Relaxed crystal structures

CsSrFe4As4 (P4/mmm), relaxed in r2SCAN:
{"group": "P4/mmm", "cell": {"a": 3.967, "c": 14.03}, "sites": [["Cs", "1a", 0, 0, 0], ["Sr", "1d", 0.5, 0.5, 0.5], ["Fe", "4i", 0, 0.5, 0.2726], ["As", "2g", 0, 0, 0.3753], ["As", "2h", 0.5, 0.5, 0.1736]]}

CsRh2As2 (I4/mmm), relaxed in r2SCAN:
{"group": "I4/mmm", "cell": {"a": 4.016, "c": 14.885}, "sites": [["Cs", "2a", 0, 0, 0], ["Rh", "4d", 0, 0.5, 0.25], ["As", "4e", 0, 0, 0.3413]]}

CsRu2As2 (I4/mmm), relaxed in r2SCAN:
{"group": "I4/mmm", "cell": {"a": 4.063, "c": 14.753}, "sites": [["Cs", "2a", 0, 0, 0], ["Ru", "4d", 0, 0.5, 0.25], ["As", "4e", 0, 0, 0.339]]}

CsSrRh4As4 (P4/mmm), relaxed in r2SCAN:
{"group": "P4/mmm", "cell": {"a": 4.029, "c": 13.54}, "sites": [["Cs", "1a", 0, 0, 0], ["Sr", "1d", 0.5, 0.5, 0.5], ["Rh", "4i", 0, 0.5, 0.274], ["As", "2g", 0, 0, 0.3755], ["As", "2h", 0.5, 0.5, 0.1729]]}

CsNaRh4As4 (P4/mmm), relaxed in r2SCAN:
{"group": "P4/mmm", "cell": {"a": 4.001, "c": 13.485}, "sites": [["Cs", "1a", 0, 0, 0], ["Na", "1d", 0.5, 0.5, 0.5], ["Rh", "4i", 0, 0.5, 0.2771], ["As", "2g", 0, 0, 0.3782], ["As", "2h", 0.5, 0.5, 0.1747]]}

CsCo2As2 (I4/mmm), relaxed in r2SCAN:
{"group": "I4/mmm", "cell": {"a": 3.778, "c": 15.042}, "sites": [["Cs", "2a", 0, 0, 0], ["Co", "4d", 0, 0.5, 0.25], ["As", "4e", 0, 0, 0.336]]}

CsRhPtAs2 (I-4m2), relaxed in r2SCAN:
{"group": "I-4m2", "cell": {"a": 4.17, "c": 14.386}, "sites": [["Cs", "2a", 0, 0, 0], ["Pt", "2c", 0, 0.5, 0.25], ["Rh", "2d", 0, 0.5, 0.75], ["As", "4e", 0, 0, 0.3405]]}

CsNaCo4As4 (P4/mmm), relaxed in r2SCAN:
{"group": "P4/mmm", "cell": {"a": 3.754, "c": 13.563}, "sites": [["Cs", "1a", 0, 0, 0], ["Na", "1d", 0.5, 0.5, 0.5], ["Co", "4i", 0, 0.5, 0.2793], ["As", "2g", 0, 0, 0.3751], ["As", "2h", 0.5, 0.5, 0.1824]]}

CsNaCo4As4 (P4/mmm), relaxed in PBEsol:
{"group": "P4/mmm", "cell": {"a": 3.73, "c": 13.289}, "sites": [["Cs", "1a", 0, 0, 0], ["Na", "1d", 0.5, 0.5, 0.5], ["Co", "4i", 0, 0.5, 0.2788], ["As", "2g", 0, 0, 0.3774], ["As", "2h", 0.5, 0.5, 0.1792]]}

CsCaCo4As4 (P4/mmm), relaxed in r2SCAN:
{"group": "P4/mmm", "cell": {"a": 3.89, "c": 12.896}, "sites": [["Cs", "1a", 0, 0, 0], ["Ca", "1d", 0.5, 0.5, 0.5], ["Co", "4i", 0, 0.5, 0.286], ["As", "2g", 0, 0, 0.3806], ["As", "2h", 0.5, 0.5, 0.1886]]}

CsCaRh4As4 (P4/mmm), relaxed in r2SCAN:
{"group": "P4/mmm", "cell": {"a": 4.018, "c": 13.206}, "sites": [["Cs", "1a", 0, 0, 0], ["Ca", "1d", 0.5, 0.5, 0.5], ["Rh", "4i", 0, 0.5, 0.2817], ["As", "2g", 0, 0, 0.3862], ["As", "2h", 0.5, 0.5, 0.1776]]}

CsRuAs (P4/nmm), relaxed in PBEsol:
{"group": "P4/nmm", "origin": 2, "cell": {"a": 4.165, "c": 9.203}, "sites": [["Ru", "2a", 0.75, 0.25, 0], ["As", "2c", 0.25, 0.25, 0.1348], ["Cs", "2c", 0.25, 0.25, 0.6664]]}

CsLiCo4As4 (P4/mmm), relaxed in r2SCAN:
{"group": "P4/mmm", "cell": {"a": 3.759, "c": 12.836}, "sites": [["Cs", "1a", 0, 0, 0], ["Li", "1d", 0.5, 0.5, 0.5], ["Co", "4i", 0, 0.5, 0.2963], ["As", "2g", 0, 0, 0.3953], ["As", "2h", 0.5, 0.5, 0.1926]]}

CsCaFe4As4 (P4/mmm), relaxed in r2SCAN:
{"group": "P4/mmm", "cell": {"a": 3.924, "c": 13.821}, "sites": [["Cs", "1a", 0, 0, 0], ["Ca", "1d", 0.5, 0.5, 0.5], ["Fe", "4i", 0, 0.5, 0.2787], ["As", "2g", 0, 0, 0.3838], ["As", "2h", 0.5, 0.5, 0.1769]]}

CsNaCo4As4 (Amm2), relaxed in r2SCAN:
{"group": "Amm2", "cell": {"a": 3.758, "b": 3.743, "c": 27.965}, "sites": [["Cs", "2a", 0, 0, 0], ["Na", "2b", 0.5, 0, 0.7348], ["Co", "2a", 0, 0, 0.6351], ["Co", "2a", 0, 0, 0.3651], ["Co", "2b", 0.5, 0, 0.1355], ["Co", "2b", 0.5, 0, 0.8645], ["As", "2b", 0.5, 0, 0.5884], ["As", "2b", 0.5, 0, 0.4115], ["As", "2a", 0, 0, 0.1823], ["As", "2a", 0, 0, 0.8181]]}

CsNaCo4As4 (I4mm), relaxed in r2SCAN:
{"group": "I4mm", "cell": {"a": 3.774, "c": 28.767}, "sites": [["Cs", "2a", 0, 0, 0], ["Na", "2a", 0, 0, 0.7228], ["Co", "4b", 0, 0.5, 0.1306], ["Co", "4b", 0, 0.5, 0.869], ["As", "2a", 0, 0, 0.5857], ["As", "2a", 0, 0, 0.4139], ["As", "2a", 0, 0, 0.1758], ["As", "2a", 0, 0, 0.824]]}
